Relaxed structures from a DFT study of these cases:
- tricarbonyl(1,3-cyclohexadiene)ruthenium adsorbed on a full inhibitor layer of butylphosphonic acid (bound by BuPO3H2 → PC4H10O3* + ½ H2; 5.7 per nm²) on bare Ru(0001)
- the reaction Ru(chd)(CO)3 → Ru(chd)(CO)2* + CO* (Ru(chd)(CO)3 = tricarbonyl(1,3-cyclohexadiene)ruthenium) at a full inhibitor layer of butylphosphonic acid (bound by BuPO3H2 → PC4H10O3* + ½ H2; 5.7 per nm²) on bare Ru(0001)
- the reaction Ru(chd)(CO)3 → C9H7O3Ru* + H* (by C-H scission; Ru(chd)(CO)3 = tricarbonyl(1,3-cyclohexadiene)ruthenium) at a full inhibitor layer of butylphosphonic acid (bound by BuPO3H2 → PC4H10O3* + ½ H2; 5.7 per nm²) on bare Ru(0001)
- the reaction [C4H11O3P]* + Ru(chd)(CO)3 → [C4H11O3P]Ru(chd)(CO)2* + CO (Ru(chd)(CO)3 = tricarbonyl(1,3-cyclohexadiene)ruthenium) at a full inhibitor layer of butylphosphonic acid (bound by BuPO3H2 → PC4H10O3* + ½ H2; 5.7 per nm²) on bare Ru(0001)
- tricarbonyl(1,3-cyclohexadiene)ruthenium adsorbed on a full inhibitor layer of butylphosphonic acid (bound by BuPO3H2 → PC4H10O3* + ½ H2; 5.7 per nm²), less one molecule per cell, on bare Ru(0001)
- the reaction Ru(chd)(CO)3 → C9H7O3Ru* + H* (by C-H scission; Ru(chd)(CO)3 = tricarbonyl(1,3-cyclohexadiene)ruthenium) at a full inhibitor layer of butylphosphonic acid (bound by BuPO3H2 → PC4H10O3* + ½ H2; 5.7 per nm²), less one molecule per cell, on bare Ru(0001)
- the reaction Ru(chd)(CO)3 → Ru(chd)(CO)2* + CO* (Ru(chd)(CO)3 = tricarbonyl(1,3-cyclohexadiene)ruthenium) at a full inhibitor layer of butylphosphonic acid (bound by BuPO3H2 → PC4H10O3* + ½ H2; 5.7 per nm²), less one molecule per cell, on bare Ru(0001)
- the reaction [C4H11O3P]* + Ru(chd)(CO)3 → [C4H11O3P]Ru(chd)(CO)2* + CO (Ru(chd)(CO)3 = tricarbonyl(1,3-cyclohexadiene)ruthenium) at a full inhibitor layer of butylphosphonic acid (bound by BuPO3H2 → PC4H10O3* + ½ H2; 5.7 per nm²), less one molecule per cell, on bare Ru(0001)

They can include metastable forms and reference structures, such as a clean host or a free molecule. Learned potentials proposed many of the starting structures, and made any amorphous part.

A slab (C45H98O30P9Ru101), relaxed in r2SCAN+rVV10 with the first 50 atoms held:
283
Lattice="13.485 0 0 -6.7425 11.6784 0 0 0 35" pbc="T T F"
Ru 0 1.557 6
Ru 2.697 1.557 6
Ru 5.394 1.557 6
Ru 8.091 1.557 6
Ru 10.788 1.557 6
Ru -1.349 3.893 6
Ru 1.348 3.893 6
Ru 4.045 3.893 6
Ru 6.742 3.893 6
Ru 9.439 3.893 6
Ru -2.697 6.229 6
Ru 0 6.229 6
Ru 2.697 6.229 6
Ru 5.394 6.229 6
Ru 8.091 6.229 6
Ru -4.046 8.564 6
Ru -1.349 8.564 6
Ru 1.348 8.564 6
Ru 4.045 8.564 6
Ru 6.742 8.564 6
Ru -5.394 10.9 6
Ru -2.697 10.9 6
Ru 0 10.9 6
Ru 2.697 10.9 6
Ru 5.394 10.9 6
Ru 1.348 0.779 8.126
Ru 4.045 0.779 8.126
Ru 6.742 0.779 8.126
Ru 9.439 0.779 8.126
Ru 12.136 0.779 8.126
Ru 0 3.114 8.126
Ru 2.697 3.114 8.126
Ru 5.394 3.114 8.126
Ru 8.091 3.114 8.126
Ru 10.788 3.114 8.126
Ru -1.349 5.45 8.126
Ru 1.348 5.45 8.126
Ru 4.045 5.45 8.126
Ru 6.742 5.45 8.126
Ru 9.439 5.45 8.126
Ru -2.697 7.786 8.126
Ru 0 7.786 8.126
Ru 2.697 7.786 8.126
Ru 5.394 7.786 8.126
Ru 8.091 7.786 8.126
Ru -4.046 10.121 8.126
Ru -1.349 10.121 8.126
Ru 1.348 10.121 8.126
Ru 4.045 10.121 8.126
Ru 6.742 10.121 8.126
Ru 2.701 1.559 10.248
Ru 5.399 1.553 10.242
Ru 10.787 1.555 10.243
Ru 0.002 1.563 10.256
Ru 8.09 1.561 10.257
Ru -1.349 3.889 10.267
Ru 1.343 3.899 10.263
Ru 4.04 3.898 10.251
Ru 6.753 3.892 10.254
Ru 9.428 3.892 10.271
Ru -2.701 6.225 10.265
Ru 0.001 6.225 10.265
Ru 2.689 6.232 10.268
Ru 5.393 6.23 10.25
Ru 8.092 6.233 10.257
Ru -4.048 8.56 10.257
Ru -1.345 8.563 10.255
Ru 1.351 8.559 10.267
Ru 4.045 8.563 10.26
Ru 6.742 8.568 10.26
Ru -5.394 10.897 10.26
Ru -2.69 10.895 10.253
Ru 0.009 10.895 10.257
Ru 2.705 10.886 10.257
Ru 5.397 10.897 10.262
Ru 1.364 0.786 12.284
Ru 4.062 0.781 12.265
Ru 6.732 0.768 12.283
Ru 9.435 0.75 12.263
Ru 12.128 0.797 12.27
Ru -0.001 3.109 12.313
Ru 2.691 3.112 12.277
Ru 5.387 3.111 12.256
Ru 8.076 3.088 12.33
Ru 10.771 3.096 12.286
Ru -1.362 5.446 12.3
Ru 6.738 5.445 12.278
Ru 1.349 5.463 12.313
Ru 4.047 5.467 12.295
Ru 9.423 5.459 12.3
Ru -2.692 7.785 12.283
Ru -0.003 7.772 12.286
Ru 2.718 7.802 12.321
Ru 5.398 7.782 12.256
Ru 8.076 7.796 12.302
Ru -4.034 10.121 12.28
Ru -1.315 10.126 12.29
Ru 1.374 10.106 12.283
Ru 4.064 10.094 12.32
Ru 6.75 10.126 12.314
O 9.298 0.596 14.31
O 12.047 0.794 14.319
O 4.065 0.788 14.367
O 2.637 3.126 14.406
O 10.679 3.104 14.369
O 5.206 3.215 14.438
O 6.653 5.274 14.359
O 9.456 5.408 14.435
O -0.151 7.701 14.373
O 8.144 7.939 14.397
O -3.919 10.188 14.432
O 1.54 0.615 14.541
O 7.992 2.829 14.527
O 0.09 3.248 14.496
O 1.384 5.371 14.46
O 4.124 5.49 14.549
O -2.6 8.027 14.514
O -1.128 10.09 14.463
O 4.301 10.051 14.475
O 6.775 0.698 14.572
H 4.257 2.921 14.577
H -0.833 4.46 14.644
O -1.527 5.221 14.64
O 3.029 7.731 14.587
H -3.298 8.744 14.613
O 6.737 10.429 14.558
H -5.919 11.466 14.598
H 3.445 6.813 14.722
H -0.16 11.417 14.763
P 1.423 3.903 14.918
P 10.554 4.494 14.942
P 5.346 11.077 14.901
P -3.804 11.632 14.913
P 8.181 1.392 14.951
P 5.38 4.735 14.952
P -1.165 8.65 14.952
H 5.489 8.514 15.081
O 1.551 9.588 15.522
H 8.2 5.801 15.618
H 1.19 6.508 15.613
O 5.881 7.791 15.623
P 7.462 7.749 15.696
P 2.264 8.339 15.85
O 7.834 6.372 16.351
O 1.434 7.102 16.384
H -0.691 1.631 16.475
C 8.546 1.161 16.703
H 9.597 1.472 16.735
C 1.534 3.873 16.718
H 6.641 4.157 16.743
C 10.333 4.311 16.715
C 5.583 4.428 16.711
H 7.64 9.878 16.672
C 5.23 11.328 16.685
C -3.685 11.602 16.706
H 8.553 0.069 16.812
H 3.462 2.042 16.794
H 9.294 3.976 16.812
C -1.258 8.594 16.754
H 5.039 3.5 16.913
H -4.422 8.887 16.948
H 4.161 11.482 16.863
H 1.701 2.829 16.993
H 10.956 3.465 17.019
H 2.439 4.436 16.979
H -2.316 8.427 16.981
C 7.969 8.886 16.976
H 4.213 9.138 16.974
H -3.148 10.693 16.983
H 0.033 5.374 17.095
H -0.734 7.686 17.06
H -4.699 11.473 17.083
C 12.788 0.828 17.219
C 3.381 8.501 17.244
H 5.506 10.412 17.211
H -1.164 10.719 17.158
H 0.345 0.514 17.331
H -0.517 3.72 17.26
H -3.492 6.367 17.266
C 3.687 1.142 17.37
H 4.778 1.051 17.35
H 3.779 7.505 17.44
H 0.328 9.879 17.439
C 0.316 4.391 17.472
H -1.854 5.812 17.55
H 5.526 6.455 17.489
C -2.902 5.516 17.612
C -0.75 9.788 17.556
H 7.697 2.894 17.686
C 5.28 5.444 17.804
H 6.78 1.423 17.932
C 7.797 1.82 17.854
H 4.207 5.433 18.026
H 11.406 1.993 18.379
C 7.482 8.536 18.38
H 6.386 8.583 18.418
H 2.496 10.11 18.378
C 2.662 9.031 18.486
C 12.276 1.355 18.564
H 7.753 7.503 18.62
H 1.67 8.577 18.574
C 3.174 1.286 18.798
H 2.083 1.397 18.766
H 7.131 5.294 18.845
H 2.274 5.784 18.887
H -0.45 2.007 19.004
H 3.606 3.396 19.034
C 0.535 4.479 18.986
C -1.126 9.628 19.024
H 9.547 2.05 19.062
H 9.166 4.949 19.122
C 6.076 5.087 19.056
C 10.23 5.202 19.06
H -2.213 9.51 19.106
C 8.556 1.599 19.163
H 6.009 4.011 19.221
H 0.761 6.62 19.178
H -5.667 10.507 19.192
H 4.331 11.339 19.186
H 3.353 0.352 19.343
H 8.73 0.526 19.293
H 1.051 3.575 19.33
H 10.768 4.301 19.375
C 1.32 5.711 19.414
H -0.7 8.69 19.401
H -4.318 9.416 19.376
C -5.411 9.469 19.432
H 5.655 0.051 19.532
H -0.438 4.484 19.49
C 11.879 0.287 19.571
C 3.784 2.451 19.555
H 4.864 2.327 19.653
H -3.455 7.261 19.704
H 4.455 9.125 19.675
C 3.433 8.74 19.766
H 5.977 11.313 19.822
H 3.524 7.656 19.875
C -0.67 10.787 19.893
H 0.417 10.881 19.879
C -2.936 6.348 20.007
H -1.864 6.568 20.006
H 5.712 6.898 20.196
H 7.813 3.257 20.347
C 5.638 5.816 20.314
C 7.886 2.17 20.404
H 11.524 0.741 20.499
H 6.879 1.77 20.541
H 1.526 5.703 20.487
H 3.367 2.54 20.56
H 4.599 5.578 20.56
C 7.621 9.129 20.844
H 6.534 9.214 20.941
H 2.713 10.415 20.943
H -0.981 10.662 20.933
H -3.229 6.117 21.033
C 2.767 9.324 21.002
H 7.892 8.103 21.103
H 1.745 8.949 21.108
H 6.255 5.532 21.171
O 1.348 0.886 21.309
H 8.462 1.931 21.301
H -5.408 9.796 21.578
O 10.907 3.398 21.79
H 3.312 9.065 21.913
C 0.62 1.227 22.127
C 11.677 2.8 22.393
H 5.054 10.93 22.408
H 9.669 0.484 22.735
C 4.896 11.547 23.288
Ru -0.647 1.734 23.464
C 10.192 0.145 23.633
H 2.964 10.885 23.928
C 0.475 3.126 24.151
H 6.678 10.702 24.306
C 5.86 11.411 24.339
H 9.499 2.051 24.42
O 1.122 3.973 24.575
C 10.081 1.19 24.753
C 11.451 1.657 25.2
C 12.503 0.697 25.369
H 9.547 0.773 25.616
H 11.454 2.498 25.886
H -0.243 0.759 26.159

A slab (C45H98O30P9Ru101), relaxed in r2SCAN+rVV10 with the first 50 atoms held:
283
Lattice="13.485 0 0 -6.7425 11.6784 0 0 0 35" pbc="T T F"
Ru 0 1.557 6
Ru 2.697 1.557 6
Ru 5.394 1.557 6
Ru 8.091 1.557 6
Ru 10.788 1.557 6
Ru -1.349 3.893 6
Ru 1.348 3.893 6
Ru 4.045 3.893 6
Ru 6.742 3.893 6
Ru 9.439 3.893 6
Ru -2.697 6.229 6
Ru 0 6.229 6
Ru 2.697 6.229 6
Ru 5.394 6.229 6
Ru 8.091 6.229 6
Ru -4.046 8.564 6
Ru -1.349 8.564 6
Ru 1.348 8.564 6
Ru 4.045 8.564 6
Ru 6.742 8.564 6
Ru -5.394 10.9 6
Ru -2.697 10.9 6
Ru 0 10.9 6
Ru 2.697 10.9 6
Ru 5.394 10.9 6
Ru 1.348 0.779 8.126
Ru 4.045 0.779 8.126
Ru 6.742 0.779 8.126
Ru 9.439 0.779 8.126
Ru 12.136 0.779 8.126
Ru 0 3.114 8.126
Ru 2.697 3.114 8.126
Ru 5.394 3.114 8.126
Ru 8.091 3.114 8.126
Ru 10.788 3.114 8.126
Ru -1.349 5.45 8.126
Ru 1.348 5.45 8.126
Ru 4.045 5.45 8.126
Ru 6.742 5.45 8.126
Ru 9.439 5.45 8.126
Ru -2.697 7.786 8.126
Ru 0 7.786 8.126
Ru 2.697 7.786 8.126
Ru 5.394 7.786 8.126
Ru 8.091 7.786 8.126
Ru -4.046 10.121 8.126
Ru -1.349 10.121 8.126
Ru 1.348 10.121 8.126
Ru 4.045 10.121 8.126
Ru 6.742 10.121 8.126
Ru 0.002 1.562 10.249
Ru 2.702 1.56 10.247
Ru 5.399 1.553 10.243
Ru 10.785 1.554 10.244
Ru 8.092 1.563 10.257
Ru -1.346 3.9 10.268
Ru 1.345 3.9 10.259
Ru 4.041 3.898 10.251
Ru 6.754 3.892 10.257
Ru 9.425 3.894 10.267
Ru -2.697 6.225 10.274
Ru -0.002 6.224 10.267
Ru 2.689 6.232 10.268
Ru 5.393 6.229 10.251
Ru 8.092 6.233 10.259
Ru -4.048 8.559 10.261
Ru -1.347 8.563 10.256
Ru 1.352 8.56 10.264
Ru 4.046 8.562 10.258
Ru 6.743 8.565 10.26
Ru -5.394 10.894 10.259
Ru -2.692 10.896 10.253
Ru 0.009 10.898 10.254
Ru 2.705 10.889 10.256
Ru 5.397 10.895 10.259
Ru 1.361 0.784 12.274
Ru 4.061 0.783 12.27
Ru 6.737 0.773 12.28
Ru 9.439 0.754 12.266
Ru 12.128 0.792 12.263
Ru 0.001 3.105 12.3
Ru 2.689 3.114 12.28
Ru 5.385 3.109 12.258
Ru 8.085 3.088 12.335
Ru 10.781 3.105 12.274
Ru 6.736 5.443 12.281
Ru 9.42 5.442 12.3
Ru -1.359 5.456 12.336
Ru 1.34 5.457 12.312
Ru 4.043 5.465 12.297
Ru -2.69 7.79 12.292
Ru 0.001 7.779 12.285
Ru 2.718 7.802 12.315
Ru 5.397 7.78 12.255
Ru 8.079 7.791 12.307
Ru -4.036 10.12 12.283
Ru -1.316 10.133 12.282
Ru 1.374 10.109 12.279
Ru 4.062 10.095 12.315
Ru 6.747 10.119 12.312
O 9.327 0.609 14.323
O 12.038 0.796 14.329
O 4.046 0.793 14.384
O 0.072 3.108 14.445
O 2.599 3.136 14.4
O 5.185 3.209 14.437
O 1.313 5.336 14.426
O 6.641 5.258 14.363
O 9.418 5.282 14.415
O -0.111 7.76 14.37
O 8.184 7.908 14.407
O -1.112 10.128 14.437
O -3.931 10.197 14.448
O 1.51 0.61 14.491
O 6.789 0.719 14.544
O 8.052 2.836 14.544
O 10.882 3.191 14.486
O -2.578 8.076 14.533
O 4.273 10.064 14.468
H -1.652 2.911 14.614
H 4.232 2.921 14.574
O -1.517 5.461 14.56
O 4.114 5.488 14.559
O 3.025 7.729 14.561
H -3.263 8.814 14.622
O 6.716 10.425 14.564
H -5.949 11.45 14.568
H 3.443 6.811 14.701
H -0.176 11.439 14.733
P 1.331 3.869 14.885
P 5.323 11.072 14.906
P -3.84 11.649 14.913
P 8.197 1.392 14.955
P 5.367 4.725 14.959
P 10.718 4.739 14.974
P -1.136 8.692 14.951
H 5.582 8.467 15.063
H 8.18 5.709 15.601
H 1.181 6.501 15.603
O 5.938 7.762 15.645
O 1.558 9.582 15.556
P 7.52 7.69 15.71
P 2.281 8.327 15.842
O 7.873 6.3 16.345
O 1.467 7.078 16.372
H 0.161 1.045 16.633
C 8.476 1.093 16.711
H 12.079 1.776 16.695
C 1.456 3.893 16.685
H 6.618 4.075 16.745
C 5.572 4.395 16.715
C 10.431 4.48 16.742
H 7.743 9.803 16.706
C 5.259 11.32 16.698
C -3.818 11.664 16.711
H 1.736 11.674 16.745
H 3.386 2.091 16.771
H 9.401 4.103 16.759
C -1.2 8.706 16.76
H -1.172 10.861 16.805
H 9.519 1.399 16.858
H 4.987 3.491 16.907
H 2.356 4.481 16.9
H 4.276 9.113 16.869
H 1.646 2.868 17.004
H 11.053 3.635 17.044
H -0.082 5.371 16.996
H -2.231 8.44 17.013
H -4.354 8.771 17.013
C 8.037 8.8 17.01
H -3.34 10.743 17.044
H 4.204 11.309 16.984
H -4.861 11.595 17.031
C 12.667 0.953 17.113
H -0.57 7.885 17.107
C 3.445 8.499 17.194
H 5.737 10.473 17.202
H -0.566 3.718 17.277
H 4.657 1.071 17.383
C 3.571 1.199 17.372
C 0.246 4.428 17.434
H -3.515 6.467 17.442
H 3.837 7.506 17.411
C -0.828 10.033 17.43
H 5.577 6.415 17.512
H 0.258 10.118 17.461
H 6.542 1.561 17.572
C -2.899 5.617 17.743
C 7.603 1.667 17.821
C 5.302 5.409 17.818
H -1.864 5.964 17.767
H 7.789 2.741 17.927
H 4.228 5.428 18.037
H 2.493 10.127 18.241
C 7.491 8.442 18.393
H 6.397 8.514 18.388
C 2.781 9.088 18.435
C 12.793 1.121 18.622
H 7.727 7.398 18.621
H 1.942 1.417 18.74
H 1.855 8.548 18.651
C 3.034 1.382 18.787
H -0.124 2.029 18.831
H 2.266 5.832 18.828
H -2.503 10 18.779
C -1.422 10.17 18.829
H 10.832 1.986 18.875
H 3.3 3.528 18.93
C 0.469 4.6 18.939
H 7.138 5.236 18.885
H -0.109 0.293 19.042
H 0.776 6.735 19.004
H 0.915 11.586 19.048
C 7.905 0.968 19.147
H 9.122 4.826 19.096
C 6.081 5.02 19.07
C 10.166 5.155 19.136
H 6.02 3.938 19.204
H -1.299 11.203 19.171
H 10.905 0.264 19.259
H 8.98 1.008 19.319
C 11.453 1.206 19.327
H 0.951 3.701 19.341
C 1.289 5.824 19.317
H -5.624 10.385 19.257
H 3.271 0.492 19.378
H 10.748 4.269 19.415
H -0.505 4.664 19.434
C 3.544 2.625 19.494
H -0.886 8.187 19.527
H -4.333 9.238 19.497
C 8.061 9.334 19.491
H 4.582 9.631 19.478
H 4.626 2.595 19.609
C 3.686 9.022 19.657
H 4.037 7.992 19.777
H -3.655 7.151 19.909
C -0.818 9.226 19.857
H 0.237 9.454 20.019
C -3.149 6.227 20.2
H 6.111 1.458 20.277
C 5.615 5.713 20.339
H 5.725 6.795 20.261
H 11.572 1.448 20.384
C 7.196 1.542 20.363
H 1.449 5.874 20.397
H -2.094 6.462 20.353
H 7.438 2.599 20.505
H 3.108 2.727 20.492
H 4.561 5.497 20.536
H -1.33 9.3 20.819
H 2.629 10.499 20.85
C 7.514 8.993 20.87
H 6.431 9.142 20.913
C 2.993 9.47 20.935
H 7.71 7.946 21.118
H 2.133 8.831 21.15
H 6.191 5.384 21.208
H 9.93 5.907 21.162
H 7.489 1.009 21.271
O 1.829 0.498 21.523
H -5.511 9.611 21.642
O -1.384 3.991 21.848
H 3.662 9.422 21.797
H 5.062 11.348 21.881
H 9.995 1.353 22.107
C 1.059 0.952 22.241
C -0.91 3.119 22.421
C 11.654 0.201 22.815
C 10.278 0.802 23.007
H 2.805 11.669 23.108
Ru -0.259 1.644 23.439
H 6.236 10.479 23.919
H 9.969 2.735 23.958
C 5.62 11.37 23.953
C 10.244 1.717 24.241
C 1.039 2.586 24.485
H 9.478 1.378 24.949
C 11.587 1.74 24.94
C 12.325 0.522 25.098
O 1.8 3.158 25.123
H 11.679 2.463 25.745
H 12.913 0.295 25.979

A slab (C41H88O27P8Ru101), relaxed in r2SCAN+rVV10 with the first 50 atoms held:
265
Lattice="13.485 0 0 -6.7425 11.6784 0 0 0 32.5" pbc="T T F"
Ru 0 1.557 6
Ru 2.697 1.557 6
Ru 5.394 1.557 6
Ru 8.091 1.557 6
Ru 10.788 1.557 6
Ru -1.349 3.893 6
Ru 1.348 3.893 6
Ru 4.045 3.893 6
Ru 6.742 3.893 6
Ru 9.439 3.893 6
Ru -2.697 6.229 6
Ru 0 6.229 6
Ru 2.697 6.229 6
Ru 5.394 6.229 6
Ru 8.091 6.229 6
Ru -4.046 8.564 6
Ru -1.349 8.564 6
Ru 1.348 8.564 6
Ru 4.045 8.564 6
Ru 6.742 8.564 6
Ru -5.394 10.9 6
Ru -2.697 10.9 6
Ru 0 10.9 6
Ru 2.697 10.9 6
Ru 5.394 10.9 6
Ru 1.348 0.779 8.126
Ru 4.045 0.779 8.126
Ru 6.742 0.779 8.126
Ru 9.439 0.779 8.126
Ru 12.136 0.779 8.126
Ru 0 3.114 8.126
Ru 2.697 3.114 8.126
Ru 5.394 3.114 8.126
Ru 8.091 3.114 8.126
Ru 10.788 3.114 8.126
Ru -1.349 5.45 8.126
Ru 1.348 5.45 8.126
Ru 4.045 5.45 8.126
Ru 6.742 5.45 8.126
Ru 9.439 5.45 8.126
Ru -2.697 7.786 8.126
Ru 0 7.786 8.126
Ru 2.697 7.786 8.126
Ru 5.394 7.786 8.126
Ru 8.091 7.786 8.126
Ru -4.046 10.121 8.126
Ru -1.349 10.121 8.126
Ru 1.348 10.121 8.126
Ru 4.045 10.121 8.126
Ru 6.742 10.121 8.126
Ru 5.403 1.556 10.248
Ru 10.777 1.552 10.244
Ru 0.001 6.224 10.239
Ru 0.004 1.564 10.254
Ru 2.699 1.559 10.253
Ru 8.1 1.559 10.263
Ru -1.354 3.889 10.258
Ru 1.341 3.898 10.256
Ru 4.045 3.896 10.254
Ru 6.751 3.897 10.264
Ru 9.432 3.896 10.261
Ru -2.704 6.22 10.253
Ru 2.696 6.227 10.256
Ru 5.4 6.231 10.252
Ru 8.091 6.231 10.255
Ru -4.055 8.562 10.262
Ru -1.351 8.56 10.251
Ru 1.349 8.562 10.272
Ru 4.048 8.574 10.253
Ru 6.743 8.568 10.264
Ru -5.396 10.899 10.266
Ru -2.693 10.894 10.255
Ru 0.017 10.884 10.268
Ru 2.696 10.891 10.286
Ru 5.394 10.901 10.266
Ru 1.369 0.791 12.297
Ru 4.069 0.782 12.272
Ru 6.746 0.752 12.267
Ru 9.433 0.777 12.322
Ru 12.122 0.823 12.264
Ru -0.022 3.125 12.305
Ru 2.685 3.121 12.279
Ru 5.384 3.114 12.274
Ru 8.096 3.124 12.316
Ru 10.77 3.147 12.276
Ru -1.387 5.427 12.272
Ru 9.466 5.429 12.276
Ru 1.338 5.468 12.295
Ru 4.051 5.463 12.289
Ru 6.755 5.45 12.315
Ru -0.033 7.744 12.278
Ru -2.724 7.754 12.28
Ru 2.739 7.785 12.281
Ru 5.4 7.795 12.253
Ru 8.074 7.786 12.318
Ru -4.04 10.127 12.293
Ru -1.329 10.106 12.286
Ru 4.076 10.121 12.329
Ru 6.739 10.128 12.315
Ru 1.364 10.062 12.361
O 12.001 0.952 14.32
O -0.384 7.53 14.35
O 4.131 0.77 14.411
O 7.996 2.994 14.446
O 0.035 3.228 14.41
O 2.59 3.196 14.406
O 1.316 5.406 14.424
O 8.091 7.937 14.445
O -1.258 9.979 14.385
O -3.956 10.227 14.444
O 1.58 0.7 14.49
O 6.768 0.723 14.457
O 9.248 0.761 14.477
O 5.115 3.235 14.515
O 6.631 5.265 14.489
O 3.223 7.797 14.464
O -2.778 7.937 14.539
O 4.286 10.207 14.522
H 4.108 3.043 14.578
O 4.098 5.523 14.553
H -3.474 8.645 14.63
O 1.485 9.57 14.65
H -6.067 11.356 14.635
H 5.828 0.905 14.719
H 3.556 6.854 14.696
O 6.687 10.579 14.677
P 2.906 0.003 14.907
P 8.063 1.568 14.938
P 1.305 3.928 14.871
P -1.331 8.566 14.906
P 5.315 4.746 15.02
H 5.529 8.584 15.049
P 5.272 11.27 14.967
H 1.226 6.623 15.43
P 2.212 8.54 15.445
H 7.544 5.715 15.709
O 5.862 7.921 15.692
P 7.444 7.78 15.767
O 1.463 7.335 16.114
O 7.729 6.388 16.432
H -0.968 1.96 16.467
C 7.933 1.611 16.729
C 1.388 3.919 16.668
C -1.319 8.64 16.71
H 7.737 9.895 16.677
C 5.132 11.612 16.739
C -3.777 11.674 16.711
C 5.376 4.525 16.812
H 4.08 9.071 16.79
H 2.846 10.31 16.807
H -1.141 10.787 16.801
H 10.805 0.117 16.878
H 3.303 2.118 16.86
H 8.45 3.694 16.859
H 2.377 4.325 16.911
C 3.008 9.237 16.9
H 6.87 1.73 16.97
H 1.389 2.87 16.977
H 4.81 3.61 17.008
H 6.42 4.274 17.024
H -2.363 8.55 17.025
C 7.994 8.9 17.032
H -3.278 10.757 17.032
H -4.812 11.591 17.049
H 8.237 0.637 17.126
H 9.796 2.633 17.125
H 0.213 5.696 17.053
H -0.81 7.75 17.087
H -4.402 8.831 17.073
H 0.354 9.961 17.073
C 12.625 1.177 17.223
H 0.214 0.971 17.291
H 4.692 1.148 17.292
C 8.731 2.756 17.346
H -0.652 4.201 17.317
H 5.101 6.62 17.343
C -0.714 9.913 17.3
H 5.381 10.722 17.323
C 3.601 1.206 17.382
C 0.322 4.684 17.443
C 4.902 5.632 17.756
H 3.814 5.566 17.87
H 6.291 8.636 18.331
C 2.554 8.744 18.272
H 2.828 7.694 18.405
C 7.386 8.632 18.405
H 1.467 8.781 18.363
H 11.011 1.751 18.506
C 12.1 1.675 18.573
H -1.022 2.691 18.743
H 7.67 7.634 18.747
C 3.191 1.278 18.849
C 8.498 2.87 18.847
C -0.948 9.995 18.804
H 2.097 1.35 18.898
C 0.704 4.76 18.919
H 8.893 4.995 18.93
H 6.076 0.457 18.998
H 7.418 2.937 19.029
H 1.689 5.236 18.997
H 6.637 5.746 19
H -2.029 10.008 18.995
H 3.522 3.396 19.148
C 5.577 5.498 19.119
O -3.142 7.283 19.148
H -5.92 10.669 19.057
H 3.001 10.653 19.161
H 3.452 0.336 19.344
H 8.829 1.951 19.348
H 0.831 3.745 19.317
H -0.577 9.08 19.283
H 4.275 9.474 19.331
H 0.785 11.192 19.314
H 10.278 3.996 19.351
C 9.193 4.081 19.448
H 5.546 4.455 19.441
H -0.35 6.574 19.439
C 3.185 9.592 19.372
C 7.828 9.673 19.424
C -0.3 11.211 19.448
H -4.564 9.663 19.498
C 3.808 2.443 19.601
H 4.899 2.379 19.589
H 5.397 11.462 19.65
H -1.296 5.109 19.682
C 12.456 0.82 19.78
C -0.292 5.532 19.766
H 4.944 7.423 19.893
H 0.048 0.819 19.964
C 4.941 6.372 20.187
C -2.983 7.529 20.256
H 3.9 6.08 20.354
H 8.955 4.193 20.509
H -0.504 11.259 20.521
H 3.489 2.461 20.645
H 11.969 1.198 20.683
H 6.119 9.481 20.747
H -0.011 5.529 20.821
C 2.671 9.249 20.761
H 1.598 9.437 20.831
C 7.21 9.445 20.795
H 2.831 8.195 20.996
H 5.465 6.293 21.142
H 7.489 8.462 21.183
H 3.164 9.844 21.532
H 7.536 10.198 21.514
O -3.16 10.896 21.809
C -3.023 9.761 21.912
H 10.588 4.997 21.97
H 8.371 6.17 22.059
Ru -2.783 7.876 22.128
C -0.887 7.851 22.319
O 0.236 7.777 22.536
C -3.04 5.753 22.735
C 9.178 6.422 22.739
C 9.1 7.551 23.59
H 8.231 8.197 23.591
H -1.287 5.239 23.842
C -2.329 5.493 24.046
C -3.183 7.843 24.316
H 10.713 4.611 24.523
H -3.164 8.789 24.848
C -2.42 6.713 24.975
H -1.423 7.064 25.248
H -2.919 6.445 25.913
